Relaxed structures from a DFT study of GaMe adsorbed on bare Cu(111)

They can include metastable forms and reference structures, such as a clean host or a free molecule. Learned potentials proposed many of the starting structures, and made any amorphous part.

A slab (CCu64GaH3), relaxed in r2SCAN+rVV10 with the first 32 atoms held:
69
Lattice="10.07 0 0 -5.035 8.7209 0 0 0 23" pbc="T T F"
Cu 0 1.454 5
Cu 2.518 1.454 5
Cu 5.035 1.454 5
Cu 7.553 1.454 5
Cu -1.259 3.634 5
Cu 1.259 3.634 5
Cu 3.776 3.634 5
Cu 6.294 3.634 5
Cu -2.518 5.814 5
Cu 0 5.814 5
Cu 2.518 5.814 5
Cu 5.035 5.814 5
Cu -3.776 7.994 5
Cu -1.259 7.994 5
Cu 1.259 7.994 5
Cu 3.776 7.994 5
Cu 1.259 0.727 7.056
Cu 3.776 0.727 7.056
Cu 6.294 0.727 7.056
Cu 8.811 0.727 7.056
Cu 0 2.907 7.056
Cu 2.518 2.907 7.056
Cu 5.035 2.907 7.056
Cu 7.553 2.907 7.056
Cu -1.259 5.087 7.056
Cu 1.259 5.087 7.056
Cu 3.776 5.087 7.056
Cu 6.294 5.087 7.056
Cu -2.518 7.267 7.056
Cu 0 7.267 7.056
Cu 2.518 7.267 7.056
Cu 5.035 7.267 7.056
Cu 2.488 0.017 9.1
Cu 5.002 0.018 9.085
Cu 7.513 0.021 9.101
Cu 10.035 0.02 9.103
Cu 1.224 2.2 9.103
Cu 3.744 2.197 9.108
Cu 6.258 2.199 9.108
Cu 8.775 2.2 9.098
Cu -0.038 4.383 9.1
Cu 2.48 4.384 9.111
Cu 5.001 4.38 9.106
Cu 7.518 4.381 9.109
Cu -1.292 6.56 9.085
Cu 1.224 6.561 9.083
Cu 3.737 6.561 9.111
Cu 6.263 6.56 9.108
Cu -0.045 1.478 11.139
Cu 2.471 1.479 11.138
Cu 7.514 1.483 11.142
Cu -1.304 3.651 11.142
Cu 1.215 3.653 11.139
Cu 3.735 3.658 11.138
Cu 6.25 3.659 11.143
Cu -0.045 5.813 11.129
Cu 4.992 5.837 11.138
Cu -3.822 8.021 11.138
Cu -1.318 8.028 11.138
Cu 1.235 8.032 11.132
Cu 3.737 8.021 11.139
Cu 4.993 1.474 11.156
Cu -2.557 5.839 11.156
Cu 2.469 5.841 11.163
Ga -0.023 7.273 13.027
C -0.045 7.275 14.971
H -0.152 6.254 15.339
H 0.887 7.698 15.349
H -0.883 7.875 15.329

A slab (CCu64GaH3), relaxed in r2SCAN+rVV10 with the first 32 atoms held:
69
Lattice="10.07 0 0 -5.035 8.7209 0 0 0 23" pbc="T T F"
Cu 0 1.454 5
Cu 2.518 1.454 5
Cu 5.035 1.454 5
Cu 7.553 1.454 5
Cu -1.259 3.634 5
Cu 1.259 3.634 5
Cu 3.776 3.634 5
Cu 6.294 3.634 5
Cu -2.518 5.814 5
Cu 0 5.814 5
Cu 2.518 5.814 5
Cu 5.035 5.814 5
Cu -3.776 7.994 5
Cu -1.259 7.994 5
Cu 1.259 7.994 5
Cu 3.776 7.994 5
Cu 1.259 0.727 7.056
Cu 3.776 0.727 7.056
Cu 6.294 0.727 7.056
Cu 8.811 0.727 7.056
Cu 0 2.907 7.056
Cu 2.518 2.907 7.056
Cu 5.035 2.907 7.056
Cu 7.553 2.907 7.056
Cu -1.259 5.087 7.056
Cu 1.259 5.087 7.056
Cu 3.776 5.087 7.056
Cu 6.294 5.087 7.056
Cu -2.518 7.267 7.056
Cu 0 7.267 7.056
Cu 2.518 7.267 7.056
Cu 5.035 7.267 7.056
Cu 2.485 0.015 9.1
Cu 5 0.018 9.101
Cu 7.515 0.021 9.107
Cu 10.04 0.017 9.109
Cu 1.223 2.2 9.105
Cu 3.743 2.199 9.105
Cu 6.26 2.2 9.102
Cu 8.774 2.203 9.107
Cu -0.04 4.383 9.103
Cu 2.482 4.381 9.105
Cu 5.002 4.38 9.105
Cu 7.519 4.382 9.102
Cu -1.292 6.56 9.059
Cu 1.219 6.564 9.103
Cu 3.741 6.562 9.105
Cu 6.264 6.561 9.1
Cu -0.044 1.478 11.137
Cu 2.474 1.482 11.139
Cu 4.995 1.485 11.143
Cu 7.509 1.479 11.143
Cu 1.218 3.656 11.139
Cu 3.734 3.659 11.141
Cu 6.247 3.653 11.143
Cu -2.579 5.824 11.131
Cu -0.029 5.83 11.139
Cu 2.478 5.838 11.139
Cu 4.989 5.838 11.139
Cu -1.298 8.044 11.129
Cu 3.733 8.02 11.137
Cu -1.303 3.659 11.156
Cu -3.814 8.016 11.162
Cu 1.214 8.02 11.156
Ga -1.332 6.587 13.029
C -1.319 6.587 14.973
H -1.666 5.622 15.344
H -0.306 6.767 15.334
H -1.978 7.372 15.346

A slab (CCu64GaH3), relaxed in rev-vdW-DF2 with the first 32 atoms held:
69
Lattice="10.204 0 0 -5.102 8.8369 0 0 0 23.3059" pbc="T T F"
Cu 0 1.473 5.066
Cu 2.551 1.473 5.066
Cu 5.102 1.473 5.066
Cu 7.653 1.473 5.066
Cu -1.276 3.682 5.066
Cu 1.276 3.682 5.066
Cu 3.826 3.682 5.066
Cu 6.378 3.682 5.066
Cu -2.551 5.891 5.066
Cu 0 5.891 5.066
Cu 2.551 5.891 5.066
Cu 5.102 5.891 5.066
Cu -3.826 8.1 5.066
Cu -1.276 8.1 5.066
Cu 1.276 8.1 5.066
Cu 3.826 8.1 5.066
Cu 1.276 0.737 7.15
Cu 3.826 0.737 7.15
Cu 6.378 0.737 7.15
Cu 8.928 0.737 7.15
Cu 0 2.946 7.15
Cu 2.551 2.946 7.15
Cu 5.102 2.946 7.15
Cu 7.653 2.946 7.15
Cu -1.276 5.155 7.15
Cu 1.276 5.155 7.15
Cu 3.826 5.155 7.15
Cu 6.378 5.155 7.15
Cu -2.551 7.364 7.15
Cu 0 7.364 7.15
Cu 2.552 7.364 7.15
Cu 5.102 7.364 7.15
Cu 2.524 0.015 9.218
Cu 5.071 0.017 9.204
Cu 7.616 0.02 9.219
Cu 10.171 0.019 9.221
Cu 1.242 2.228 9.221
Cu 3.796 2.225 9.225
Cu 6.344 2.228 9.227
Cu 8.895 2.228 9.216
Cu -0.036 4.44 9.219
Cu 2.516 4.44 9.228
Cu 5.07 4.437 9.225
Cu 7.62 4.438 9.227
Cu -1.306 6.646 9.204
Cu 1.243 6.646 9.201
Cu 3.79 6.647 9.228
Cu 6.348 6.646 9.225
Cu -0.04 1.496 11.287
Cu 2.508 1.497 11.285
Cu 5.064 1.493 11.301
Cu 7.619 1.501 11.291
Cu -1.317 3.696 11.291
Cu 1.237 3.699 11.287
Cu 3.789 3.704 11.287
Cu 6.337 3.705 11.293
Cu -2.588 5.914 11.301
Cu -0.041 5.885 11.276
Cu 2.508 5.916 11.308
Cu 5.064 5.912 11.287
Cu -3.869 8.125 11.285
Cu -1.334 8.134 11.285
Cu 1.26 8.138 11.277
Cu 3.792 8.125 11.287
Ga -0.014 7.369 13.195
C -0.038 7.376 15.161
H -0.132 6.345 15.529
H 0.895 7.816 15.537
H -0.892 7.97 15.514

A slab (CCu64GaH3), relaxed in vdW-DF2 with the first 32 atoms held:
69
Lattice="10.6168 0 0 -5.3084 9.1944 0 0 0 24.2489" pbc="T T F"
Cu 0 1.533 5.271
Cu 2.655 1.533 5.271
Cu 5.308 1.533 5.271
Cu 7.963 1.533 5.271
Cu -1.327 3.831 5.271
Cu 1.327 3.831 5.271
Cu 3.981 3.831 5.271
Cu 6.636 3.831 5.271
Cu -2.655 6.13 5.271
Cu 0 6.13 5.271
Cu 2.655 6.13 5.271
Cu 5.308 6.13 5.271
Cu -3.981 8.428 5.271
Cu -1.327 8.428 5.271
Cu 1.327 8.428 5.271
Cu 3.981 8.428 5.271
Cu 1.327 0.766 7.439
Cu 3.981 0.766 7.439
Cu 6.636 0.766 7.439
Cu 9.289 0.766 7.439
Cu 0 3.065 7.439
Cu 2.655 3.065 7.439
Cu 5.308 3.065 7.439
Cu 7.963 3.065 7.439
Cu -1.327 5.363 7.439
Cu 1.327 5.363 7.439
Cu 3.981 5.363 7.439
Cu 6.636 5.363 7.439
Cu -2.655 7.662 7.439
Cu 0 7.662 7.439
Cu 2.655 7.662 7.439
Cu 5.308 7.662 7.439
Cu 2.639 0.008 9.591
Cu 5.284 0.011 9.58
Cu 7.925 0.015 9.593
Cu 10.587 0.017 9.587
Cu 1.297 2.314 9.588
Cu 3.955 2.312 9.593
Cu 6.609 2.316 9.596
Cu 9.26 2.314 9.582
Cu -0.033 4.621 9.593
Cu 2.624 4.615 9.595
Cu 5.282 4.611 9.593
Cu 7.934 4.61 9.596
Cu -1.35 6.91 9.58
Cu 1.297 6.913 9.576
Cu 3.95 6.912 9.595
Cu 6.61 6.911 9.593
Cu -0.032 1.549 11.75
Cu 2.617 1.556 11.744
Cu 1.3 3.837 11.748
Cu 3.953 3.848 11.749
Cu 5.279 6.144 11.749
Cu -4.022 8.447 11.744
Cu 3.961 8.447 11.748
Cu 5.279 1.558 11.752
Cu 7.941 1.558 11.753
Cu -1.362 3.833 11.752
Cu 6.603 3.848 11.758
Cu -2.693 6.14 11.752
Cu -0.034 6.095 11.754
Cu 2.63 6.142 11.759
Cu -1.397 8.467 11.765
Cu 1.338 8.47 11.755
Ga -0.009 7.66 13.708
C -0.022 7.675 15.726
H -0.078 6.65 16.092
H 0.893 8.147 16.084
H -0.887 8.24 16.075

A slab (CCu64GaH3), relaxed in RPBE with the first 32 atoms held:
69
Lattice="10.3882 0 0 -5.1941 8.9965 0 0 0 23.7268" pbc="T T F"
Cu 0 1.5 5.158
Cu 2.598 1.5 5.158
Cu 5.194 1.5 5.158
Cu 7.792 1.5 5.158
Cu -1.299 3.749 5.158
Cu 1.299 3.749 5.158
Cu 3.895 3.749 5.158
Cu 6.493 3.749 5.158
Cu -2.598 5.998 5.158
Cu 0 5.998 5.158
Cu 2.598 5.998 5.158
Cu 5.194 5.998 5.158
Cu -3.895 8.247 5.158
Cu -1.299 8.247 5.158
Cu 1.299 8.247 5.158
Cu 3.895 8.247 5.158
Cu 1.299 0.75 7.279
Cu 3.895 0.75 7.279
Cu 6.493 0.75 7.279
Cu 9.089 0.75 7.279
Cu 0 2.999 7.279
Cu 2.598 2.999 7.279
Cu 5.194 2.999 7.279
Cu 7.792 2.999 7.279
Cu -1.299 5.248 7.279
Cu 1.299 5.248 7.279
Cu 3.895 5.248 7.279
Cu 6.493 5.248 7.279
Cu -2.598 7.497 7.279
Cu 0 7.497 7.279
Cu 2.598 7.497 7.279
Cu 5.194 7.497 7.279
Cu 2.572 0.014 9.385
Cu 5.162 0.017 9.369
Cu 7.75 0.019 9.385
Cu 10.354 0.02 9.384
Cu 1.264 2.269 9.384
Cu 3.864 2.265 9.389
Cu 6.459 2.268 9.389
Cu 9.055 2.269 9.379
Cu -0.038 4.524 9.385
Cu 2.561 4.521 9.392
Cu 5.161 4.517 9.387
Cu 7.758 4.518 9.39
Cu -1.329 6.766 9.369
Cu 1.263 6.768 9.366
Cu 3.858 6.767 9.392
Cu 6.463 6.766 9.389
Cu -0.042 1.524 11.481
Cu 2.553 1.524 11.48
Cu 5.155 1.521 11.496
Cu 7.756 1.529 11.485
Cu -1.342 3.764 11.485
Cu 1.257 3.767 11.482
Cu 3.857 3.772 11.48
Cu 6.451 3.773 11.487
Cu -2.636 6.02 11.496
Cu -0.044 5.997 11.484
Cu 2.552 6.023 11.504
Cu 5.154 6.019 11.48
Cu -3.94 8.272 11.48
Cu -1.354 8.278 11.494
Cu 1.277 8.285 11.484
Cu 3.859 8.273 11.482
Ga -0.009 7.501 13.436
C -0.023 7.509 15.424
H -0.888 6.938 15.789
H 0.901 7.05 15.801
H -0.09 8.543 15.788

The free adsorbate (CGaH3), relaxed in rev-vdW-DF2:
5
CGaH3
Ga -1.808 0.232 -0.445
C 0.164 -0.021 0.041
H 0.28 -0.324 1.095
H 0.632 -0.8 -0.586
H 0.733 0.913 -0.105

The free adsorbate (CGaH3), relaxed in vdW-DF2:
5
CGaH3
Ga -1.841 0.236 -0.453
C 0.177 -0.023 0.044
H 0.288 -0.324 1.092
H 0.638 -0.797 -0.581
H 0.739 0.907 -0.102

The free adsorbate (CGaH3), relaxed in RPBE:
5
CGaH3
Ga -1.823 0.234 -0.449
C 0.167 -0.021 0.041
H 0.284 -0.325 1.096
H 0.636 -0.8 -0.585
H 0.737 0.913 -0.104
